Relaxed structures: Fm-3m Pt(111) on R-3m B(10-11)

13 cells of Pt(111) on 4 of B(10-11), with [13-4] along [1-210]; the film is strained by +1.3% and −2.4% in the plane and +0.9% along its normal. The learned potential PET-MAD placed the film on the substrate, for up to three pairs of terminations. DFT then relaxed up to 6 Å on each side of the interface, with the rest of the substrate held and the rest of the film rigid, and the same atoms of each slab alone.

The interface (B192Pt78), relaxed in r2SCAN+rVV10:
270
Lattice="9.792 0 0 -4.896 8.805 0 0 0 40.96" pbc="T T F"
B 2.449 1.077 6.522
B 7.345 1.077 6.522
B 0.001 5.48 6.522
B 4.897 5.48 6.522
B 2.45 2.673 6.57
B 7.346 2.673 6.57
B 0.002 7.075 6.57
B 4.898 7.075 6.57
B -0.899 1.881 6.959
B 0.896 1.88 6.958
B 3.997 1.881 6.959
B 5.792 1.88 6.958
B -3.347 6.283 6.959
B -1.552 6.282 6.958
B 1.549 6.283 6.959
B 3.344 6.282 6.958
B 1.558 0.407 7.817
B 3.336 0.406 7.819
B 6.454 0.407 7.817
B 8.232 0.406 7.819
B -0.89 4.809 7.817
B 0.888 4.809 7.819
B 4.006 4.809 7.817
B 5.784 4.809 7.819
B -1.572 3.313 7.885
B 1.574 3.313 7.883
B 3.324 3.313 7.885
B 6.47 3.313 7.883
B -4.02 7.715 7.885
B -0.874 7.715 7.883
B 0.876 7.715 7.885
B 4.022 7.715 7.883
B -1.005 1.838 8.75
B 1.007 1.838 8.749
B 3.891 1.838 8.75
B 5.903 1.838 8.749
B -3.453 6.241 8.75
B -1.441 6.24 8.749
B 1.443 6.241 8.75
B 3.455 6.24 8.749
B 2.448 0.91 9.234
B 7.344 0.91 9.234
B 0 5.313 9.234
B 4.896 5.313 9.234
B 2.448 2.693 9.32
B 7.344 2.693 9.32
B 0 7.095 9.32
B 4.896 7.095 9.32
B 0.001 2.365 10.356
B 4.897 2.365 10.356
B 0 4.169 10.45
B 4.896 4.169 10.45
B -2.447 6.767 10.356
B 2.449 6.767 10.356
B -2.448 8.572 10.45
B 2.448 8.572 10.45
B -1.443 3.222 10.933
B 1.443 3.222 10.933
B 3.453 3.222 10.933
B 6.339 3.222 10.933
B -3.891 7.624 10.933
B -1.005 7.624 10.933
B 1.005 7.624 10.933
B 3.891 7.624 10.933
B -0.871 1.752 11.779
B 0.871 1.752 11.779
B 4.025 1.752 11.779
B 5.767 1.752 11.779
B -3.319 6.155 11.779
B -1.577 6.155 11.779
B 1.577 6.155 11.779
B 3.319 6.155 11.779
B 1.577 0.247 11.86
B 3.319 0.247 11.86
B 6.473 0.247 11.86
B 8.215 0.247 11.86
B -0.871 4.649 11.86
B 0.871 4.649 11.86
B 4.025 4.649 11.86
B 5.767 4.649 11.86
B -1.443 3.18 12.706
B 1.443 3.18 12.706
B 3.453 3.18 12.706
B 6.339 3.18 12.706
B -3.891 7.582 12.706
B -1.005 7.582 12.706
B 1.005 7.582 12.706
B 3.891 7.582 12.706
B 0 2.237 13.208
B 4.896 2.237 13.208
B -2.448 6.639 13.208
B 2.448 6.639 13.208
B 0 4.024 13.3
B 4.896 4.024 13.3
B -2.448 8.427 13.3
B 2.448 8.427 13.3
B 0 1.123 14.446
B 4.896 1.123 14.446
B 2.448 3.739 14.355
B 7.344 3.739 14.355
B -2.448 5.526 14.446
B 2.448 5.526 14.446
B 0 8.141 14.355
B 4.896 8.141 14.355
B 1.443 0.18 14.948
B 3.453 0.18 14.948
B 6.339 0.18 14.948
B 8.349 0.18 14.948
B -1.005 4.583 14.948
B 1.005 4.583 14.948
B 3.891 4.583 14.948
B 5.901 4.583 14.948
B -1.577 3.114 15.795
B 1.577 3.114 15.795
B 3.319 3.114 15.795
B 6.473 3.114 15.795
B -4.025 7.516 15.795
B -0.871 7.516 15.795
B 0.871 7.516 15.795
B 4.025 7.516 15.795
B -0.871 1.608 15.875
B 0.871 1.608 15.875
B 4.025 1.608 15.875
B 5.767 1.608 15.875
B -3.319 6.01 15.875
B -1.577 6.01 15.875
B 1.577 6.01 15.875
B 3.319 6.01 15.875
B 1.443 0.139 16.722
B 3.453 0.139 16.722
B 6.339 0.139 16.722
B 8.349 0.139 16.722
B -1.005 4.541 16.722
B 1.005 4.541 16.722
B 3.891 4.541 16.722
B 5.901 4.541 16.722
B 2.455 3.6 17.218
B 7.337 3.601 17.216
B 0 8.004 17.212
B 4.896 8.003 17.224
B 0 0.99 17.319
B 4.895 0.979 17.322
B -2.45 5.386 17.315
B 2.451 5.386 17.315
B 0.007 5.095 18.345
B 2.452 0.697 18.376
B 7.338 0.699 18.378
B 7.321 2.489 18.449
B 4.892 5.105 18.389
B 0.001 6.888 18.436
B 2.469 2.488 18.456
B 4.897 6.886 18.467
B 1.022 1.561 18.939
B 8.773 1.567 18.937
B -1.446 5.941 18.925
B 1.452 5.946 18.934
B 3.904 1.528 18.98
B 5.885 1.533 18.983
B 6.346 5.949 18.962
B 3.443 5.951 18.966
B 1.559 0.097 19.82
B 3.287 0.065 19.807
B 6.501 0.068 19.806
B 8.23 0.1 19.823
B -0.861 4.47 19.763
B 0.87 4.47 19.775
B 4.026 4.492 19.84
B 5.762 4.493 19.835
B -0.881 7.38 19.845
B 0.878 7.385 19.847
B -1.585 2.987 19.854
B 1.584 2.981 19.867
B 3.333 2.973 19.876
B 6.459 2.98 19.868
B -4.013 7.39 19.88
B 4.019 7.396 19.879
B 0.885 1.538 20.722
B 8.9 1.551 20.727
B -1.431 5.894 20.682
B 1.431 5.911 20.697
B 3.424 5.947 20.742
B 6.38 5.933 20.741
B 3.844 1.464 20.757
B 5.942 1.47 20.765
B 7.389 0.617 21.247
B -0.003 5.013 21.163
B 4.896 5.09 21.215
B -0.005 6.771 21.209
B 2.403 0.602 21.26
B 2.478 2.43 21.307
B 7.325 2.436 21.291
B 4.895 6.874 21.323
Pt 4.883 1.119 22.637
Pt -2.294 5.695 22.68
Pt 2.335 5.748 22.678
Pt 1.306 1.821 23.033
Pt 8.507 1.923 23.04
Pt 3.431 3.328 23.043
Pt 6.313 3.315 22.986
Pt -2.345 8.313 23.029
Pt 0.064 4.237 23.06
Pt 4.831 8.173 23.069
Pt 2.243 8.444 23.059
Pt -0.006 7.086 23.234
Pt 4.921 5.553 23.258
Pt 5.668 1.289 25.25
Pt 2.25 4.733 25.228
Pt 3.042 1.969 25.348
Pt -2.995 6.051 25.313
Pt 8.307 0.618 25.423
Pt 0.4 2.669 25.374
Pt 7.556 3.358 25.356
Pt 4.89 3.983 25.412
Pt -0.397 5.409 25.445
Pt -3.72 8.76 25.439
Pt 4.122 6.748 25.48
Pt 1.508 7.407 25.479
Pt -1.108 8.124 25.469
Pt 4.566 2.426 27.644
Pt 1.926 3.122 27.646
Pt 2.678 0.427 27.702
Pt 0.041 1.076 27.691
Pt 7.18 1.755 27.667
Pt -0.719 3.757 27.665
Pt 6.446 4.46 27.67
Pt 3.795 5.125 27.684
Pt 1.18 5.781 27.689
Pt -1.475 6.487 27.694
Pt 5.703 7.159 27.697
Pt 3.054 7.851 27.722
Pt 0.422 8.543 27.719
Pt 6.842 0.137 29.95
Pt 4.205 0.814 29.95
Pt 1.569 1.492 29.95
Pt -1.067 2.169 29.95
Pt 6.088 2.846 29.95
Pt 3.452 3.524 29.95
Pt 0.816 4.201 29.95
Pt -1.82 4.878 29.95
Pt 5.335 5.556 29.95
Pt 2.699 6.233 29.95
Pt 0.063 6.91 29.95
Pt -2.574 7.588 29.95
Pt 4.582 8.265 29.95
Pt 8.354 0.594 32.218
Pt 5.718 1.271 32.218
Pt 3.082 1.948 32.218
Pt 0.445 2.626 32.218
Pt 7.601 3.303 32.218
Pt 4.965 3.98 32.218
Pt 2.328 4.657 32.218
Pt -0.308 5.335 32.218
Pt -2.944 6.012 32.218
Pt 4.211 6.689 32.218
Pt 1.575 7.367 32.218
Pt -1.061 8.044 32.218
Pt -3.698 8.721 32.218
Pt 2.708 0.365 34.524
Pt 0.072 1.043 34.524
Pt 7.228 1.72 34.524
Pt 4.592 2.397 34.524
Pt 1.955 3.075 34.524
Pt -0.681 3.752 34.524
Pt 6.475 4.429 34.524
Pt 3.838 5.106 34.524
Pt 1.202 5.784 34.524
Pt -1.434 6.461 34.524
Pt 5.721 7.138 34.524
Pt 3.085 7.816 34.524
Pt 0.449 8.493 34.524

The strained slab of Fm-3m Pt(111) alone (Pt78), relaxed in r2SCAN+rVV10:
78
Lattice="9.792 0 0 -4.896 8.805 0 0 0 25.6" pbc="T T F"
Pt 6.794 0.219 7.096
Pt 4.157 0.901 7.096
Pt 1.523 1.582 7.092
Pt -1.114 2.252 7.095
Pt 6.041 2.931 7.097
Pt 3.405 3.612 7.095
Pt 0.769 4.285 7.094
Pt -1.868 4.964 7.097
Pt 5.288 5.646 7.095
Pt 2.651 6.319 7.095
Pt 0.014 6.995 7.096
Pt -2.621 7.678 7.095
Pt 4.535 8.353 7.094
Pt 8.305 0.667 9.402
Pt 5.67 1.346 9.401
Pt 3.033 2.024 9.401
Pt 0.398 2.699 9.402
Pt 7.553 3.378 9.4
Pt 4.917 4.057 9.4
Pt 2.281 4.732 9.401
Pt -0.356 5.408 9.4
Pt -2.991 6.089 9.4
Pt 4.164 6.765 9.401
Pt 1.528 7.44 9.402
Pt -1.108 8.12 9.401
Pt -3.744 8.797 9.4
Pt 2.668 0.447 11.667
Pt 0.031 1.122 11.667
Pt 7.187 1.802 11.667
Pt 4.551 2.478 11.667
Pt 1.914 3.155 11.667
Pt -0.722 3.832 11.666
Pt 6.434 4.511 11.666
Pt 3.798 5.186 11.666
Pt 1.161 5.864 11.667
Pt -1.475 6.543 11.666
Pt 5.68 7.218 11.668
Pt 3.044 7.895 11.667
Pt 0.408 8.575 11.667
Pt 6.826 0.229 13.933
Pt 4.19 0.907 13.933
Pt 1.554 1.584 13.933
Pt -1.083 2.261 13.933
Pt 6.073 2.938 13.933
Pt 3.437 3.616 13.933
Pt 0.8 4.293 13.933
Pt -1.836 4.971 13.933
Pt 5.32 5.648 13.933
Pt 2.683 6.325 13.933
Pt 0.047 7.002 13.933
Pt -2.589 7.68 13.933
Pt 4.566 8.357 13.933
Pt 1.183 0.009 16.201
Pt 8.339 0.686 16.201
Pt 5.702 1.363 16.201
Pt 3.066 2.041 16.201
Pt 0.43 2.718 16.201
Pt 7.586 3.395 16.201
Pt 4.949 4.072 16.201
Pt 2.313 4.75 16.201
Pt -0.323 5.427 16.201
Pt -2.96 6.104 16.201
Pt 4.196 6.782 16.201
Pt 1.56 7.459 16.201
Pt -1.077 8.136 16.201
Pt 2.693 0.458 18.508
Pt 0.057 1.135 18.508
Pt 7.212 1.812 18.508
Pt 4.576 2.49 18.508
Pt 1.94 3.167 18.508
Pt -0.696 3.844 18.508
Pt 6.459 4.521 18.508
Pt 3.823 5.199 18.508
Pt 1.187 5.876 18.508
Pt -1.45 6.553 18.508
Pt 5.706 7.231 18.508
Pt 3.07 7.908 18.508
Pt 0.433 8.585 18.508
